Relaxed structures from a DFT study of the reaction N2H4 → NHNH2* + H* (dissociative adsorption) on Mo(110), with half a layer of O in threefold hollows (2×1)

They can include metastable forms and reference structures, such as a clean host or a free molecule. Learned potentials proposed many of the starting structures, and made any amorphous part.

A slab (H4Mo64N2O8), relaxed in r2SCAN+rVV10 with the first 32 atoms held:
78
Lattice="10.8912 0 0 -3.6304 10.2683 0 0 0 22.5" pbc="T T F"
Mo 0.908 1.284 6
Mo 3.63 1.284 6
Mo 6.353 1.284 6
Mo 9.076 1.284 6
Mo 0 3.851 6
Mo 2.723 3.851 6
Mo 5.446 3.851 6
Mo 8.168 3.851 6
Mo -0.908 6.418 6
Mo 1.815 6.418 6
Mo 4.538 6.418 6
Mo 7.261 6.418 6
Mo -1.815 8.985 6
Mo 0.908 8.985 6
Mo 3.63 8.985 6
Mo 6.353 8.985 6
Mo 0 0 8.223
Mo 2.723 0 8.223
Mo 5.446 0 8.223
Mo 8.168 0 8.223
Mo -0.908 2.567 8.223
Mo 1.815 2.567 8.223
Mo 4.538 2.567 8.223
Mo 7.261 2.567 8.223
Mo -1.815 5.134 8.223
Mo 0.908 5.134 8.223
Mo 3.63 5.134 8.223
Mo 6.353 5.134 8.223
Mo -2.723 7.701 8.223
Mo 0 7.701 8.223
Mo 2.723 7.701 8.223
Mo 5.446 7.701 8.223
Mo 3.616 1.296 10.432
Mo 9.061 1.314 10.422
Mo 2.712 3.858 10.431
Mo 8.144 3.869 10.432
Mo 7.239 6.432 10.424
Mo 0.898 8.992 10.433
Mo 6.337 9.008 10.421
Mo 0.9 1.286 10.479
Mo 6.345 1.293 10.484
Mo -0.005 3.854 10.474
Mo 5.425 3.871 10.495
Mo -0.919 6.428 10.475
Mo 1.819 6.435 10.45
Mo 4.523 6.439 10.503
Mo -1.823 8.994 10.48
Mo 3.632 9.006 10.473
Mo 5.335 0.043 12.634
Mo 10.781 0.085 12.618
Mo 9.859 2.648 12.632
Mo 4.41 2.66 12.642
Mo 0.858 5.08 12.607
Mo 8.938 5.221 12.633
Mo 8.043 7.776 12.627
Mo 1.814 2.518 12.684
Mo 7.263 2.537 12.7
Mo 3.497 5.123 12.739
Mo 6.355 5.106 12.695
Mo -0.016 7.662 12.678
Mo 2.555 7.75 12.718
Mo 5.453 7.668 12.674
Mo -0.886 10.227 12.702
Mo 4.553 10.249 12.672
O 1.296 0.893 13.815
O 6.731 0.904 13.807
O 0.416 3.474 13.822
O 5.846 3.473 13.838
O -0.483 6.029 13.822
O -1.43 8.599 13.819
O 4.128 8.678 13.834
O 5.011 6.071 13.867
N 2.678 5.46 14.868
N 2.546 6.909 14.9
H 1.784 5.038 15.123
H 3.444 7.304 15.188
H 3.384 5.157 15.54
H 1.823 7.19 15.559

A slab (H4Mo64N2O8), relaxed in r2SCAN+rVV10 with the first 32 atoms held:
78
Lattice="10.8912 0 0 -3.6304 10.2683 0 0 0 22.5" pbc="T T F"
Mo 0.908 1.284 6
Mo 3.63 1.284 6
Mo 6.353 1.284 6
Mo 9.076 1.284 6
Mo 0 3.851 6
Mo 2.723 3.851 6
Mo 5.446 3.851 6
Mo 8.168 3.851 6
Mo -0.908 6.418 6
Mo 1.815 6.418 6
Mo 4.538 6.418 6
Mo 7.261 6.418 6
Mo -1.815 8.985 6
Mo 0.908 8.985 6
Mo 3.63 8.985 6
Mo 6.353 8.985 6
Mo 0 0 8.223
Mo 2.723 0 8.223
Mo 5.446 0 8.223
Mo 8.168 0 8.223
Mo -0.908 2.567 8.223
Mo 1.815 2.567 8.223
Mo 4.538 2.567 8.223
Mo 7.261 2.567 8.223
Mo -1.815 5.134 8.223
Mo 0.908 5.134 8.223
Mo 3.63 5.134 8.223
Mo 6.353 5.134 8.223
Mo -2.723 7.701 8.223
Mo 0 7.701 8.223
Mo 2.723 7.701 8.223
Mo 5.446 7.701 8.223
Mo 3.612 1.292 10.427
Mo 9.054 1.303 10.437
Mo 2.711 3.87 10.438
Mo 8.146 3.863 10.432
Mo 1.814 6.422 10.439
Mo 7.244 6.433 10.425
Mo 0.888 8.999 10.426
Mo 6.336 9.012 10.422
Mo 0.903 1.291 10.481
Mo 6.343 1.291 10.489
Mo -0.01 3.856 10.482
Mo 5.427 3.873 10.492
Mo -0.914 6.425 10.48
Mo 4.54 6.434 10.477
Mo -1.823 8.992 10.483
Mo 3.624 8.997 10.48
Mo 5.332 0.072 12.635
Mo 10.776 0.076 12.63
Mo 4.417 2.643 12.623
Mo 9.863 2.649 12.639
Mo 8.947 5.214 12.633
Mo 2.611 7.775 12.61
Mo 8.061 7.782 12.621
Mo 1.815 2.518 12.678
Mo 7.264 2.537 12.706
Mo 0.886 5.096 12.657
Mo 6.357 5.106 12.69
Mo 0.015 7.667 12.693
Mo 5.46 7.669 12.671
Mo -0.889 10.23 12.698
Mo 4.549 10.239 12.703
Mo 3.479 5.156 12.775
O 1.295 0.898 13.811
O 6.736 0.906 13.82
O 0.422 3.476 13.825
O 5.828 3.475 13.832
O -0.502 6.036 13.815
O -1.421 8.605 13.812
O 4.029 8.602 13.809
O 5.039 6.101 13.856
N 3.018 4.943 15.005
H 2.258 4.315 15.261
H 3.869 4.52 15.379
H 1.956 6.573 15.44
H 3.569 6.786 15.491
N 2.822 6.159 15.786

A slab (H4Mo64N2O8), relaxed in r2SCAN+rVV10 with the first 32 atoms held:
78
Lattice="10.8912 0 0 -3.6304 10.2683 0 0 0 22.5" pbc="T T F"
Mo 0.908 1.284 6
Mo 3.63 1.284 6
Mo 6.353 1.284 6
Mo 9.076 1.284 6
Mo 0 3.851 6
Mo 2.723 3.851 6
Mo 5.446 3.851 6
Mo 8.168 3.851 6
Mo -0.908 6.418 6
Mo 1.815 6.418 6
Mo 4.538 6.418 6
Mo 7.261 6.418 6
Mo -1.815 8.985 6
Mo 0.908 8.985 6
Mo 3.63 8.985 6
Mo 6.353 8.985 6
Mo 0 0 8.223
Mo 2.723 0 8.223
Mo 5.446 0 8.223
Mo 8.168 0 8.223
Mo -0.908 2.567 8.223
Mo 1.815 2.567 8.223
Mo 4.538 2.567 8.223
Mo 7.261 2.567 8.223
Mo -1.815 5.134 8.223
Mo 0.908 5.134 8.223
Mo 3.63 5.134 8.223
Mo 6.353 5.134 8.223
Mo -2.723 7.701 8.223
Mo 0 7.701 8.223
Mo 2.723 7.701 8.223
Mo 5.446 7.701 8.223
Mo 3.613 1.307 10.427
Mo 9.054 1.301 10.422
Mo 2.703 3.867 10.435
Mo 8.151 3.863 10.429
Mo 1.796 6.431 10.43
Mo 7.251 6.436 10.434
Mo 0.891 9.002 10.425
Mo 6.353 8.989 10.44
Mo 0.903 1.297 10.477
Mo 6.346 1.292 10.484
Mo -0.008 3.858 10.488
Mo 5.44 3.857 10.481
Mo -0.925 6.441 10.492
Mo 4.532 6.422 10.482
Mo -1.813 8.996 10.488
Mo 3.625 8.994 10.477
Mo 5.343 0.076 12.627
Mo 10.782 0.102 12.591
Mo 4.424 2.646 12.632
Mo 9.873 2.642 12.638
Mo 3.511 5.211 12.638
Mo 8.952 5.229 12.623
Mo 5.428 7.666 12.648
Mo 2.597 7.788 12.628
Mo 1.828 2.536 12.703
Mo 7.282 2.534 12.697
Mo 0.918 5.103 12.702
Mo 6.354 5.093 12.678
Mo 0.01 7.676 12.687
Mo -0.891 10.233 12.684
Mo 4.556 10.239 12.689
Mo 8.037 7.727 12.781
O 1.305 0.894 13.811
O 6.75 0.91 13.812
O 0.384 3.476 13.82
O 5.842 3.473 13.812
O -0.499 6.045 13.833
O 4.95 6.045 13.819
O 4.045 8.605 13.811
O -1.32 8.648 13.866
N 7.358 7.802 14.98
H 6.375 7.726 15.241
H 7.667 8.713 15.318
H 7.696 5.918 15.531
H -1.865 6.845 15.502
N 8.055 6.829 15.817

A slab (H4Mo64N2O8), relaxed in r2SCAN+rVV10 with the first 32 atoms held:
78
Lattice="10.8912 0 0 -3.6304 10.2683 0 0 0 22.5" pbc="T T F"
Mo 0.908 1.284 6
Mo 3.63 1.284 6
Mo 6.353 1.284 6
Mo 9.076 1.284 6
Mo 0 3.851 6
Mo 2.723 3.851 6
Mo 5.446 3.851 6
Mo 8.168 3.851 6
Mo -0.908 6.418 6
Mo 1.815 6.418 6
Mo 4.538 6.418 6
Mo 7.261 6.418 6
Mo -1.815 8.985 6
Mo 0.908 8.985 6
Mo 3.63 8.985 6
Mo 6.353 8.985 6
Mo 0 0 8.223
Mo 2.723 0 8.223
Mo 5.446 0 8.223
Mo 8.168 0 8.223
Mo -0.908 2.567 8.223
Mo 1.815 2.567 8.223
Mo 4.538 2.567 8.223
Mo 7.261 2.567 8.223
Mo -1.815 5.134 8.223
Mo 0.908 5.134 8.223
Mo 3.63 5.134 8.223
Mo 6.353 5.134 8.223
Mo -2.723 7.701 8.223
Mo 0 7.701 8.223
Mo 2.723 7.701 8.223
Mo 5.446 7.701 8.223
Mo 3.62 1.291 10.43
Mo 9.051 1.302 10.432
Mo 2.727 3.867 10.45
Mo 8.146 3.865 10.424
Mo 1.805 6.425 10.433
Mo 7.244 6.442 10.421
Mo 0.894 8.997 10.43
Mo 6.338 9.016 10.422
Mo 0.901 1.288 10.472
Mo 6.332 1.304 10.495
Mo -0.012 3.861 10.473
Mo 5.431 3.873 10.502
Mo -0.917 6.427 10.479
Mo 4.54 6.44 10.472
Mo -1.822 8.989 10.478
Mo 3.622 8.995 10.484
Mo 5.319 0.095 12.642
Mo 10.767 0.084 12.631
Mo 1.765 2.514 12.605
Mo 9.846 2.656 12.633
Mo 8.951 5.214 12.625
Mo 2.613 7.746 12.635
Mo 8.058 7.788 12.617
Mo 7.264 2.542 12.695
Mo 4.406 2.556 12.737
Mo 0.89 5.096 12.677
Mo 6.359 5.103 12.673
Mo 3.463 5.186 12.717
Mo 0.021 7.662 12.701
Mo 5.461 7.683 12.671
Mo -0.908 10.22 12.684
Mo 4.54 10.241 12.699
O 1.327 0.908 13.821
O 6.754 0.909 13.837
O 0.425 3.465 13.821
O -0.52 6.034 13.819
O 5.035 6.112 13.834
O -1.426 8.597 13.815
O 4.01 8.607 13.806
O 5.917 3.505 13.866
N 3.582 2.893 14.865
N 3.452 4.343 14.9
H 2.687 2.472 15.117
H 4.351 4.736 15.187
H 4.286 2.588 15.537
H 2.731 4.624 15.56

A slab (H4Mo64N2O8), relaxed in r2SCAN+rVV10 with the first 32 atoms held:
78
Lattice="10.8912 0 0 -3.6304 10.2683 0 0 0 22.5" pbc="T T F"
Mo 0.908 1.284 6
Mo 3.63 1.284 6
Mo 6.353 1.284 6
Mo 9.076 1.284 6
Mo 0 3.851 6
Mo 2.723 3.851 6
Mo 5.446 3.851 6
Mo 8.168 3.851 6
Mo -0.908 6.418 6
Mo 1.815 6.418 6
Mo 4.538 6.418 6
Mo 7.261 6.418 6
Mo -1.815 8.985 6
Mo 0.908 8.985 6
Mo 3.63 8.985 6
Mo 6.353 8.985 6
Mo 0 0 8.223
Mo 2.723 0 8.223
Mo 5.446 0 8.223
Mo 8.168 0 8.223
Mo -0.908 2.567 8.223
Mo 1.815 2.567 8.223
Mo 4.538 2.567 8.223
Mo 7.261 2.567 8.223
Mo -1.815 5.134 8.223
Mo 0.908 5.134 8.223
Mo 3.63 5.134 8.223
Mo 6.353 5.134 8.223
Mo -2.723 7.701 8.223
Mo 0 7.701 8.223
Mo 2.723 7.701 8.223
Mo 5.446 7.701 8.223
Mo 3.621 1.299 10.433
Mo 9.059 1.303 10.412
Mo 8.149 3.869 10.421
Mo 7.24 6.435 10.426
Mo 0.898 8.993 10.425
Mo 6.333 9.006 10.419
Mo 0.898 1.282 10.469
Mo 6.348 1.293 10.477
Mo -0.021 3.845 10.454
Mo 2.696 3.864 10.45
Mo 5.435 3.865 10.491
Mo -0.913 6.419 10.478
Mo 1.809 6.424 10.467
Mo 4.524 6.436 10.511
Mo -1.823 8.995 10.474
Mo 3.635 9.004 10.46
Mo 5.344 0.05 12.629
Mo 10.784 0.1 12.612
Mo 9.89 2.69 12.599
Mo 8.977 5.227 12.626
Mo 8.035 7.787 12.624
Mo 1.789 2.526 12.688
Mo 7.278 2.541 12.679
Mo 4.45 2.629 12.661
Mo 0.902 5.137 12.733
Mo 3.535 5.145 12.732
Mo 6.361 5.11 12.693
Mo -0.035 7.692 12.667
Mo 5.444 7.654 12.685
Mo 2.567 7.795 12.699
Mo -0.891 10.242 12.692
Mo 4.559 10.24 12.668
O 1.298 0.878 13.818
O 6.75 0.905 13.796
H 3.227 3.331 13.835
O 0.389 3.434 13.847
O 5.909 3.471 13.829
O -0.535 6.092 13.836
O -1.44 8.622 13.808
O 4.119 8.668 13.833
O 5.016 6.058 13.882
N 2.245 5.519 14.378
N 2.306 6.887 14.777
H 2.22 4.887 15.179
H 1.492 7.146 15.334
H 3.167 7.08 15.292
